Relaxed structures: P4mm BaTiO3(100) on I-42m Cu2ZnSiTe4(110)

6 cells of BaTiO3(100) on 2 of Cu2ZnSiTe4(110), with [001] along [1-10]; the film is strained by +4.2% and −0.7% in the plane and −0.8% along its normal. The learned potential PET-MAD placed the film on the substrate, for up to three pairs of terminations. DFT then relaxed up to 6 Å on each side of the interface, with the rest of the substrate held and the rest of the film rigid, and the same atoms of each slab alone.

The interface (30 Ba, 24 Cu, 90 O, 12 Si, 48 Te, 30 Ti and 12 Zn atoms), relaxed in r2SCAN+rVV10:
246
Lattice="4.8758 6.8615 0 -9.6558 6.8615 0 0 0 60.48" pbc="T T F"
Te -0.811 0.955 7.496
Te -3.201 7.816 7.496
Cu -5.424 7.353 8.273
Cu 1.842 7.353 8.273
Te -2.169 4.313 9.425
Te -4.559 11.174 9.425
Si -2.458 6.844 9.626
Si 4.808 6.844 9.626
Te -7.256 7.66 9.826
Te 0.009 7.66 9.826
Zn -4.376 3.329 10.292
Zn -6.766 10.19 10.292
Cu -1.341 3.469 11.696
Cu -3.731 10.331 11.696
Te -1.183 0.899 11.761
Te -3.573 7.761 11.761
Te 1.147 4.329 11.94
Cu -5.939 6.872 11.869
Cu 1.326 6.872 11.869
Te -1.243 11.191 11.94
Zn 0 0 13.939
Si -4.828 3.431 13.939
Si 2.438 3.431 13.939
Te -2.396 4.201 13.939
Zn -2.39 6.861 13.939
Te -7.145 7.742 13.939
Te 0.12 7.742 13.939
Te -4.786 11.063 13.939
Cu -1.195 3.431 16.044
Te -6.08 4.321 15.976
Te 1.186 4.321 15.976
Cu -6.023 6.862 16.044
Cu 1.243 6.862 16.044
Cu -3.585 10.292 16.044
Te -1.252 0.89 16.111
Te -3.642 7.751 16.111
Si 0 0 18.148
Zn -4.828 3.431 18.148
Zn 2.438 3.431 18.148
Te -2.318 4.312 18.148
Si -2.39 6.861 18.148
Te -7.224 7.632 18.148
Te 0.042 7.632 18.148
Te -4.708 11.173 18.148
Te -1.252 0.89 20.185
Te -3.642 7.751 20.185
Cu -1.195 3.431 20.253
Te -6.08 4.32 20.32
Te 1.186 4.321 20.32
Cu -6.023 6.862 20.253
Cu 1.243 6.862 20.253
Cu -3.585 10.292 20.253
Zn 0 0 22.357
Si -4.828 3.431 22.357
Si 2.438 3.431 22.357
Te -2.396 4.201 22.357
Zn -2.39 6.861 22.357
Te -7.145 7.742 22.357
Te 0.12 7.742 22.357
Te -4.786 11.063 22.357
Te -6.08 4.32 24.394
Te 1.186 4.321 24.394
Te -1.252 0.89 24.529
Cu -1.195 3.431 24.461
Cu -6.023 6.862 24.461
Cu 1.243 6.862 24.461
Te -3.642 7.751 24.529
Cu -3.585 10.292 24.461
Si 0 0 26.566
Zn -4.828 3.431 26.566
Zn 2.438 3.431 26.566
Te -2.318 4.312 26.566
Si -2.39 6.861 26.566
Te -7.224 7.632 26.566
Te 0.042 7.632 26.566
Te -4.708 11.173 26.566
Te -1.289 0.937 28.584
Te -6.036 4.372 28.634
Te 1.132 4.385 28.558
Te -3.612 7.755 28.644
Cu -6.065 6.915 28.749
Cu -3.65 10.381 28.732
Cu -1.252 3.534 28.792
Cu 1.147 6.932 28.793
Zn -9.297 6.636 30.226
Zn -1.88 6.653 30.322
Si 2.256 3.396 30.569
Si -4.831 3.544 30.78
Cu -2.483 10.329 30.804
Te -7.072 7.741 30.943
Te 0.315 7.832 31.042
Te -4.942 11.062 30.994
Te -2.272 4.192 31.088
Te 1.184 4.25 32.575
Te -1.249 11.194 32.778
Cu -0.995 5.393 33.148
O -1.107 5.885 34.915
O -3.398 2.424 35.342
Ba -0.707 2.825 35.344
O -6.699 4.789 35.333
Ba -3.854 5.199 35.343
Ba 1.817 6.361 35.313
O 4.663 6.998 35.32
Ba -7.13 7.474 35.289
O -4.209 8.174 35.32
Ba -1.481 8.584 35.269
Ba -4.687 10.884 35.284
O 2.327 3.566 35.374
O 0.594 4.756 37.121
O 0.224 7.582 37.145
O 1.039 1.918 37.195
Ti 2.124 3.423 37.185
O -2.136 4.234 37.174
O 3.492 5.33 37.21
O -5.384 6.488 37.192
Ti 4.569 6.828 37.187
O -2.557 6.979 37.159
Ti -4.342 8.013 37.172
O 3.029 8.116 37.242
Ti 1.305 9.106 37.17
O -2.962 9.92 37.189
O -0.178 10.416 37.208
Ti -1.894 11.421 37.196
O -3.387 12.725 37.248
Ti -1.085 5.73 37.298
O -5.816 9.267 37.264
Ba -0.686 2.87 39.212
O 2.213 3.591 39.217
Ba -3.929 5.189 39.209
O -0.987 5.838 39.158
Ba 1.793 6.348 39.214
O 4.668 7.001 39.225
Ba -7.118 7.486 39.213
O -4.17 8.122 39.218
Ba -1.47 8.656 39.209
O 1.44 9.281 39.209
Ba -4.682 10.911 39.22
O -1.763 11.566 39.211
O 1.06 1.918 41.167
Ti 2.063 3.442 41.169
O -2.158 4.205 41.167
O 0.636 4.694 41.167
O 3.498 5.349 41.167
Ti -1.155 5.73 41.169
O -5.377 6.492 41.167
Ti 4.501 6.873 41.169
O -2.582 6.981 41.167
O 0.279 7.636 41.167
Ti -4.374 8.017 41.169
O 3.074 8.125 41.167
Ti 1.283 9.16 41.169
O -5.801 9.268 41.167
O -2.939 9.923 41.167
O -0.144 10.412 41.167
Ti -1.936 11.448 41.169
O -3.363 12.699 41.167
Ba -0.69 2.912 43.141
O 2.235 3.559 43.14
Ba -3.909 5.199 43.141
O -0.983 5.846 43.14
Ba 1.748 6.342 43.141
O 4.673 6.989 43.14
Ba -7.127 7.486 43.141
O -4.202 8.133 43.14
Ba -1.471 8.629 43.141
O 1.455 9.277 43.14
Ba -4.689 10.917 43.141
O -1.764 11.564 43.14
O 1.06 1.918 45.113
Ti 2.063 3.442 45.115
O -2.158 4.205 45.113
O 0.636 4.694 45.113
O 3.498 5.349 45.113
Ti -1.155 5.73 45.115
O -5.377 6.492 45.113
Ti 4.501 6.873 45.115
O -2.582 6.981 45.113
O 0.279 7.636 45.113
Ti -4.374 8.017 45.115
O 3.074 8.125 45.113
Ti 1.283 9.16 45.115
O -5.801 9.268 45.113
O -2.939 9.923 45.113
O -0.144 10.412 45.113
Ti -1.936 11.448 45.115
O -3.363 12.699 45.113
Ba -0.69 2.912 47.087
O 2.235 3.559 47.086
Ba -3.909 5.199 47.087
O -0.983 5.846 47.086
Ba 1.748 6.342 47.087
O 4.673 6.989 47.086
Ba -7.127 7.486 47.087
O -4.202 8.133 47.086
Ba -1.471 8.629 47.087
O 1.455 9.277 47.086
Ba -4.689 10.917 47.087
O -1.764 11.564 47.086
O 1.063 1.938 49.049
Ti 2.065 3.43 49.035
O -2.156 4.226 49.049
O 3.501 5.369 49.049
Ti -1.154 5.717 49.035
O -5.374 6.513 49.049
Ti 4.503 6.861 49.035
O 0.282 7.656 49.049
Ti -4.372 8.005 49.035
Ti 1.284 9.148 49.035
O -2.936 9.943 49.049
Ti -1.935 11.435 49.035
O 0.641 4.706 49.052
O -2.578 6.993 49.052
O 3.079 8.137 49.052
O -5.796 9.28 49.052
O -0.14 10.424 49.052
O -3.358 12.711 49.052
O 2.24 3.568 51.02
O -0.978 5.855 51.02
O 4.678 6.999 51.02
O -4.197 8.142 51.02
O 1.46 9.286 51.02
O -1.759 11.573 51.02
Ba -0.682 2.915 51.114
Ba -3.901 5.202 51.114
Ba 1.756 6.346 51.114
Ba -7.119 7.49 51.114
Ba -1.463 8.633 51.114
Ba -4.681 10.92 51.114
Ti 2.073 3.442 52.883
Ti -1.145 5.729 52.883
Ti 4.511 6.873 52.883
Ti -4.364 8.017 52.883
Ti 1.293 9.16 52.883
Ti -1.926 11.447 52.883
O -1.748 1.295 53.042
O 1.112 1.979 52.959
O -4.967 3.582 53.042
O -2.107 4.266 52.959
O 0.69 4.726 53.042
O 3.55 5.41 52.959
O -8.185 5.869 53.042
O -5.325 6.553 52.959
O -2.529 7.013 53.042
O 0.331 7.697 52.959
O -5.747 9.3 53.042
O -2.887 9.984 52.959

The strained slab of P4mm BaTiO3(100) alone (30 Ba, 90 O and 30 Ti atoms), relaxed in r2SCAN+rVV10:
150
Lattice="4.8758 6.8615 0 -9.6558 6.8615 0 0 0 32" pbc="T T F"
O -0.177 0.159 7.132
O -3.395 2.446 7.132
O 2.261 3.589 7.132
O -6.614 4.733 7.132
O -0.957 5.876 7.132
O -4.176 8.163 7.132
Ba -0.672 2.889 7.19
Ba -3.891 5.176 7.19
Ba 1.765 6.32 7.19
Ba -7.109 7.463 7.19
Ba -1.453 8.607 7.19
Ba -4.671 10.894 7.19
O 1.062 1.915 9.015
Ti 2.128 3.429 9.011
O -2.157 4.202 9.015
O 0.635 4.71 9.041
O 3.5 5.345 9.015
Ti -1.09 5.717 9.011
O -5.375 6.489 9.015
Ti 4.566 6.86 9.011
O -2.584 6.997 9.042
O 0.281 7.633 9.016
Ti -4.309 8.004 9.011
O 3.072 8.14 9.042
Ti 1.348 9.147 9.011
O -5.803 9.284 9.042
O -2.937 9.92 9.015
O -0.146 10.428 9.042
Ti -1.871 11.434 9.011
O -3.365 12.715 9.041
O -0.182 0.141 11.031
O -3.401 2.428 11.031
Ba -0.662 2.917 11.049
O 2.255 3.572 11.031
O -6.62 4.715 11.031
Ba -3.881 5.204 11.049
O -0.963 5.859 11.031
Ba 1.775 6.347 11.049
Ba -7.099 7.491 11.05
O -4.182 8.146 11.031
Ba -1.443 8.635 11.049
Ba -4.661 10.922 11.049
O -1.779 1.272 12.989
O 1.083 1.927 12.989
Ti 2.086 3.452 12.991
O -4.998 3.56 12.989
O -2.136 4.214 12.989
O 0.659 4.703 12.989
O 3.52 5.358 12.989
Ti -1.133 5.739 12.991
O -8.216 5.847 12.989
O -5.355 6.501 12.989
Ti 4.524 6.882 12.991
O -2.56 6.99 12.989
O 0.302 7.645 12.989
Ti -4.351 8.026 12.991
Ti 1.305 9.169 12.991
O -5.778 9.278 12.989
O -2.917 9.932 12.989
Ti -1.914 11.457 12.991
O -0.18 0.137 14.962
O -3.399 2.424 14.962
Ba -0.668 2.921 14.963
O 2.258 3.568 14.962
O -6.617 4.711 14.962
Ba -3.886 5.208 14.963
O -0.961 5.855 14.962
Ba 1.77 6.351 14.963
Ba -7.105 7.495 14.963
O -4.18 8.142 14.962
Ba -1.448 8.639 14.963
Ba -4.667 10.926 14.963
O -1.779 1.272 16.935
O 1.083 1.927 16.936
Ti 2.086 3.452 16.937
O -4.998 3.56 16.935
O -2.136 4.214 16.936
O 0.659 4.703 16.935
O 3.52 5.358 16.936
Ti -1.133 5.739 16.937
O -8.216 5.847 16.935
O -5.355 6.501 16.936
Ti 4.524 6.882 16.937
O -2.56 6.99 16.935
O 0.302 7.645 16.936
Ti -4.351 8.026 16.937
Ti 1.305 9.169 16.937
O -5.778 9.278 16.935
O -2.917 9.932 16.936
Ti -1.914 11.457 16.937
O -0.18 0.137 18.908
O -3.399 2.424 18.908
Ba -0.668 2.921 18.909
O 2.258 3.568 18.908
O -6.617 4.711 18.908
Ba -3.886 5.208 18.909
O -0.961 5.855 18.908
Ba 1.77 6.351 18.909
Ba -7.105 7.495 18.909
O -4.18 8.142 18.908
Ba -1.448 8.639 18.909
Ba -4.667 10.926 18.909
O -1.775 1.284 20.874
O 1.085 1.947 20.871
Ti 2.087 3.439 20.857
O -4.993 3.572 20.874
O -2.133 4.235 20.871
O 0.663 4.715 20.874
O 3.523 5.378 20.871
Ti -1.132 5.726 20.857
O -8.212 5.859 20.874
O -5.352 6.522 20.871
Ti 4.525 6.87 20.857
O -2.555 7.002 20.874
O 0.305 7.665 20.871
Ti -4.35 8.014 20.857
Ti 1.306 9.157 20.857
O -5.774 9.29 20.874
O -2.914 9.953 20.871
Ti -1.912 11.444 20.857
O -0.175 0.146 22.843
O -3.394 2.433 22.843
O 2.263 3.577 22.843
O -6.612 4.721 22.843
O -0.956 5.864 22.843
O -4.174 8.151 22.843
Ba -0.659 2.924 22.936
Ba -3.878 5.212 22.936
Ba 1.778 6.355 22.936
Ba -7.097 7.499 22.936
Ba -1.44 8.642 22.936
Ba -4.659 10.929 22.936
Ti 2.096 3.451 24.705
Ti -1.123 5.739 24.705
Ti 4.534 6.882 24.705
Ti -4.341 8.026 24.705
Ti 1.315 9.169 24.705
Ti -1.903 11.457 24.705
O 1.134 1.988 24.781
O -2.084 4.275 24.781
O 3.572 5.419 24.781
O -5.303 6.562 24.781
O 0.354 7.706 24.781
O -2.865 9.993 24.781
O -1.726 1.304 24.864
O -4.944 3.591 24.864
O 0.712 4.735 24.864
O -8.163 5.879 24.864
O -2.506 7.022 24.864
O -5.725 9.309 24.864

The interface (30 Ba, 24 Cu, 90 O, 12 Si, 48 Te, 30 Ti and 12 Zn atoms), relaxed in r2SCAN+rVV10:
246
Lattice="4.8758 6.8615 0 -9.6558 6.8615 0 0 0 60.48" pbc="T T F"
Te -0.811 0.955 7.659
Te -3.201 7.816 7.659
Cu -5.424 7.353 8.435
Cu 1.842 7.353 8.435
Te -2.169 4.313 9.588
Te -4.559 11.174 9.588
Si -2.458 6.844 9.789
Si 4.808 6.844 9.789
Te -7.256 7.66 9.989
Te 0.009 7.66 9.989
Zn -4.376 3.329 10.455
Zn -6.766 10.19 10.455
Te -1.183 0.899 11.924
Cu -1.341 3.469 11.859
Te -3.573 7.761 11.924
Cu -3.731 10.331 11.859
Cu -5.939 6.872 12.031
Cu 1.326 6.872 12.031
Te 1.147 4.329 12.103
Te -1.243 11.191 12.103
Zn 0 0 14.102
Si -4.828 3.431 14.102
Si 2.438 3.431 14.102
Te -2.396 4.201 14.102
Zn -2.39 6.861 14.102
Te -7.145 7.742 14.102
Te 0.12 7.742 14.102
Te -4.786 11.063 14.102
Te -6.08 4.321 16.139
Te 1.186 4.321 16.139
Cu -1.195 3.431 16.207
Cu -6.023 6.862 16.207
Cu 1.243 6.862 16.207
Cu -3.585 10.292 16.207
Te -1.252 0.89 16.274
Te -3.642 7.751 16.274
Si 0 0 18.311
Zn -4.828 3.431 18.311
Zn 2.438 3.431 18.311
Te -2.318 4.312 18.311
Si -2.39 6.861 18.311
Te -7.224 7.632 18.311
Te 0.042 7.632 18.311
Te -4.708 11.173 18.311
Te -1.252 0.89 20.348
Te -3.642 7.751 20.348
Cu -1.195 3.431 20.415
Cu -6.023 6.862 20.415
Cu 1.243 6.862 20.415
Cu -3.585 10.292 20.415
Te -6.08 4.32 20.483
Te 1.186 4.321 20.483
Zn 0 0 22.52
Si -4.828 3.431 22.52
Si 2.438 3.431 22.52
Te -2.396 4.201 22.52
Zn -2.39 6.861 22.52
Te -7.145 7.742 22.52
Te 0.12 7.742 22.52
Te -4.786 11.063 22.52
Cu -1.195 3.431 24.624
Te -6.08 4.32 24.556
Te 1.186 4.321 24.556
Cu -6.023 6.862 24.624
Cu 1.243 6.862 24.624
Cu -3.585 10.292 24.624
Te -1.252 0.89 24.692
Te -3.642 7.751 24.692
Si 0 0 26.728
Zn -4.828 3.431 26.728
Zn 2.438 3.431 26.728
Te -2.318 4.312 26.728
Si -2.39 6.861 26.728
Te -7.224 7.632 26.728
Te 0.042 7.632 26.728
Te -4.708 11.173 26.728
Te 1.14 4.399 28.76
Te 3.598 7.734 28.775
Te -3.669 7.753 28.768
Te -1.237 11.195 28.773
Cu -1.212 3.44 28.879
Cu -6.116 6.892 28.913
Cu -3.636 10.337 28.923
Cu 1.107 6.951 28.973
Zn -9.25 6.606 30.431
Zn -2.007 6.639 30.444
Si 2.309 3.45 30.78
Si -0.045 10.308 30.835
Te -2.415 4.112 31.055
Te -7.069 7.811 31.116
Te -4.826 10.977 31.134
Te 0.185 7.788 31.235
Te -6.255 4.853 32.382
Te 1.175 4.494 32.726
Cu -1.236 3.959 33.319
Cu -3.48 10.574 33.259
O -2.139 4.094 35.002
O -3.111 9.87 34.995
O -1.703 1.357 35.082
O -8.053 6.006 35.065
O -2.537 7.16 35.08
O -5.81 9.465 35.102
Ti -0.062 0.523 35.248
O 0.984 1.93 35.209
O -4.869 3.753 35.221
Ti 2.567 3.901 35.175
Ti -6.381 5.225 35.174
O 3.563 5.36 35.185
O -5.317 6.657 35.225
O 0.295 7.82 35.22
Ti -4.021 8.316 35.247
Ti -3.339 2.719 35.265
O 0.631 5.081 35.332
Ti -0.702 6.335 35.286
Ba -0.439 3.331 37.015
Ba -1.26 9.076 37.049
Ba -4.384 11.279 37.004
O -0.086 0.312 37.114
O -3.256 2.632 37.11
O 2.332 3.78 37.122
O -6.519 4.922 37.096
Ba -3.625 5.546 37.052
O -0.962 6.168 37.13
Ba 2.042 6.701 37.05
Ba -6.914 7.907 37.051
O -4.067 8.361 37.09
Ti -0.02 0.544 39.1
O -1.697 1.477 39.091
O 1.047 1.999 39.082
Ti -3.231 2.826 39.114
O -4.905 3.769 39.068
Ti 2.444 3.966 39.061
O -2.159 4.28 39.089
O 0.723 4.95 39.065
Ti -6.451 5.134 39.074
O 3.512 5.421 39.08
O -8.124 6.065 39.08
Ti -0.772 6.274 39.105
O -5.363 6.576 39.069
O -2.5 7.221 39.111
O 0.28 7.739 39.083
Ti -4.001 8.532 39.12
O -5.7 9.484 39.075
O -2.942 9.999 39.088
O -0.087 0.354 41.047
O -3.305 2.642 41.047
Ba -0.438 3.33 41.048
O 2.351 3.785 41.047
O -6.524 4.929 41.047
Ba -3.656 5.617 41.048
O -0.867 6.072 41.047
Ba 2 6.761 41.048
Ba -6.875 7.904 41.048
O -4.086 8.36 41.047
Ba -1.219 9.048 41.048
Ba -4.437 11.335 41.048
Ti -0.034 0.555 43.022
O -1.685 1.491 43.02
O 1.076 2.004 43.02
Ti -3.252 2.842 43.022
O -4.904 3.778 43.02
Ti 2.404 3.986 43.022
O -2.142 4.291 43.02
O 0.753 4.922 43.02
Ti -6.471 5.129 43.022
O 3.514 5.434 43.02
O -8.122 6.065 43.02
Ti -0.814 6.273 43.022
O -5.361 6.578 43.02
O -2.466 7.209 43.02
O 0.295 7.722 43.02
Ti -4.033 8.56 43.022
O -5.684 9.496 43.02
O -2.923 10.009 43.02
O -0.087 0.354 44.993
O -3.305 2.642 44.993
Ba -0.438 3.33 44.994
O 2.351 3.785 44.993
O -6.524 4.929 44.993
Ba -3.656 5.617 44.994
O -0.867 6.072 44.993
Ba 2 6.761 44.994
Ba -6.875 7.904 44.994
O -4.086 8.36 44.993
Ba -1.219 9.048 44.994
Ba -4.437 11.335 44.994
Ti -0.034 0.555 46.969
O -1.685 1.491 46.966
O 1.076 2.004 46.967
Ti -3.252 2.842 46.969
O -4.904 3.778 46.966
Ti 2.404 3.986 46.969
O -2.142 4.291 46.967
O 0.753 4.922 46.966
Ti -6.471 5.129 46.969
O 3.514 5.434 46.967
O -8.122 6.065 46.966
Ti -0.814 6.273 46.969
O -5.361 6.578 46.967
O -2.466 7.209 46.966
O 0.295 7.722 46.967
Ti -4.033 8.56 46.969
O -5.684 9.496 46.966
O -2.923 10.009 46.967
O -0.093 0.351 48.92
O -3.312 2.638 48.92
Ba -0.428 3.332 48.909
O 2.345 3.782 48.92
O -6.53 4.926 48.92
Ba -3.646 5.619 48.909
O -0.874 6.069 48.92
Ba 2.01 6.763 48.909
Ba -6.865 7.906 48.909
O -4.093 8.356 48.92
Ba -1.208 9.05 48.909
Ba -4.427 11.337 48.909
Ti 0.006 0.523 50.946
O -1.699 1.509 50.915
O 1.082 2.025 50.946
Ti -3.213 2.81 50.946
O -4.918 3.796 50.915
Ti 2.444 3.954 50.946
O -2.137 4.312 50.946
O 0.739 4.939 50.915
Ti -6.431 5.097 50.946
O 3.52 5.456 50.946
O -8.137 6.083 50.915
Ti -0.775 6.241 50.946
O -5.355 6.599 50.946
O -2.48 7.227 50.915
O 0.301 7.743 50.946
Ti -3.993 8.528 50.946
O -5.699 9.514 50.915
O -2.917 10.03 50.946
O -0.114 0.332 52.822
O -3.332 2.619 52.822
Ba -0.398 3.356 52.769
O 2.324 3.763 52.822
O -6.551 4.906 52.822
Ba -3.616 5.643 52.769
O -0.894 6.05 52.822
Ba 2.04 6.787 52.769
Ba -6.835 7.93 52.769
O -4.113 8.337 52.822
Ba -1.179 9.074 52.769
Ba -4.397 11.361 52.769

The strained slab of P4mm BaTiO3(100) alone (30 Ba, 90 O and 30 Ti atoms), relaxed in r2SCAN+rVV10:
150
Lattice="4.8758 6.8615 0 -9.6558 6.8615 0 0 0 32" pbc="T T F"
O -1.724 1.436 7.147
O -4.942 3.723 7.147
O 0.714 4.867 7.147
O -8.161 6.01 7.147
O -2.504 7.154 7.147
O -5.723 9.441 7.147
O 1.011 1.939 7.221
O -2.207 4.226 7.221
O 3.449 5.369 7.221
O -5.426 6.513 7.221
O 0.231 7.657 7.221
O -2.988 9.944 7.221
Ti -0.055 0.544 7.295
Ti -3.273 2.832 7.295
Ti 2.383 3.975 7.295
Ti -6.492 5.119 7.295
Ti -0.836 6.262 7.295
Ti -4.054 8.55 7.295
Ba -0.464 3.316 9.061
Ba -3.682 5.604 9.061
Ba 1.974 6.747 9.061
Ba -6.901 7.891 9.061
Ba -1.244 9.034 9.061
Ba -4.463 11.321 9.061
O -0.118 0.35 9.152
O -3.336 2.637 9.152
O 2.32 3.78 9.152
O -6.555 4.924 9.152
O -0.898 6.068 9.152
O -4.117 8.355 9.152
Ti -0.037 0.554 11.143
O -1.724 1.492 11.125
O 1.033 2.002 11.129
Ti -3.256 2.841 11.143
O -4.943 3.78 11.125
Ti 2.401 3.985 11.143
O -2.185 4.289 11.129
O 0.713 4.923 11.125
Ti -6.474 5.128 11.143
O 3.471 5.433 11.129
O -8.162 6.067 11.125
Ti -0.818 6.272 11.143
O -5.404 6.576 11.129
O -2.505 7.21 11.125
O 0.253 7.72 11.129
Ti -4.036 8.559 11.143
O -5.724 9.498 11.125
O -2.966 10.007 11.129
O -0.111 0.357 13.09
O -3.33 2.645 13.09
Ba -0.463 3.333 13.091
O 2.327 3.788 13.09
O -6.548 4.932 13.09
Ba -3.681 5.62 13.091
O -0.892 6.075 13.09
Ba 1.975 6.764 13.091
Ba -6.9 7.907 13.091
O -4.111 8.363 13.09
Ba -1.243 9.051 13.091
Ba -4.462 11.338 13.091
Ti -0.058 0.558 15.065
O -1.709 1.494 15.063
O 1.051 2.007 15.063
Ti -3.277 2.845 15.065
O -4.928 3.781 15.063
Ti 2.38 3.989 15.065
O -2.167 4.294 15.063
O 0.728 4.925 15.063
Ti -6.495 5.132 15.065
O 3.489 5.438 15.063
O -8.147 6.068 15.063
Ti -0.839 6.276 15.065
O -5.386 6.581 15.063
O -2.49 7.212 15.063
O 0.271 7.725 15.063
Ti -4.057 8.563 15.065
O -5.709 9.499 15.063
O -2.948 10.012 15.063
O -0.111 0.357 17.036
O -3.33 2.645 17.036
Ba -0.463 3.333 17.037
O 2.327 3.788 17.036
O -6.548 4.932 17.036
Ba -3.681 5.62 17.037
O -0.892 6.075 17.036
Ba 1.975 6.764 17.037
Ba -6.9 7.907 17.037
O -4.111 8.363 17.036
Ba -1.243 9.051 17.037
Ba -4.462 11.338 17.037
Ti -0.058 0.558 19.011
O -1.709 1.494 19.009
O 1.051 2.007 19.009
Ti -3.277 2.845 19.011
O -4.928 3.781 19.009
Ti 2.38 3.989 19.011
O -2.167 4.294 19.009
O 0.728 4.925 19.009
Ti -6.495 5.132 19.011
O 3.489 5.438 19.009
O -8.147 6.068 19.009
Ti -0.839 6.276 19.011
O -5.386 6.581 19.009
O -2.49 7.212 19.009
O 0.271 7.725 19.009
Ti -4.057 8.563 19.011
O -5.709 9.499 19.009
O -2.948 10.012 19.009
O -0.118 0.354 20.962
O -3.336 2.642 20.962
Ba -0.452 3.335 20.952
O 2.32 3.785 20.962
O -6.555 4.929 20.962
Ba -3.671 5.622 20.952
O -0.899 6.072 20.962
Ba 1.985 6.766 20.952
Ba -6.89 7.91 20.952
O -4.117 8.359 20.962
Ba -1.233 9.053 20.952
Ba -4.452 11.34 20.952
Ti -0.019 0.526 22.989
O -1.724 1.512 22.957
O 1.057 2.028 22.988
Ti -3.237 2.813 22.989
O -4.943 3.799 22.957
Ti 2.419 3.957 22.989
O -2.161 4.315 22.988
O 0.714 4.943 22.957
Ti -6.456 5.1 22.989
O 3.495 5.459 22.988
O -8.161 6.086 22.957
Ti -0.799 6.244 22.989
O -5.38 6.602 22.988
O -2.505 7.23 22.957
O 0.277 7.746 22.988
Ti -4.018 8.531 22.989
O -5.723 9.517 22.957
O -2.942 10.033 22.988
Ba -0.422 3.359 24.811
Ba -3.641 5.646 24.811
Ba 2.015 6.79 24.811
Ba -6.86 7.933 24.811
Ba -1.203 9.077 24.811
Ba -4.422 11.364 24.811
O -0.138 0.335 24.865
O -3.357 2.622 24.865
O 2.3 3.766 24.865
O -6.576 4.909 24.865
O -0.919 6.053 24.865
O -4.138 8.34 24.865
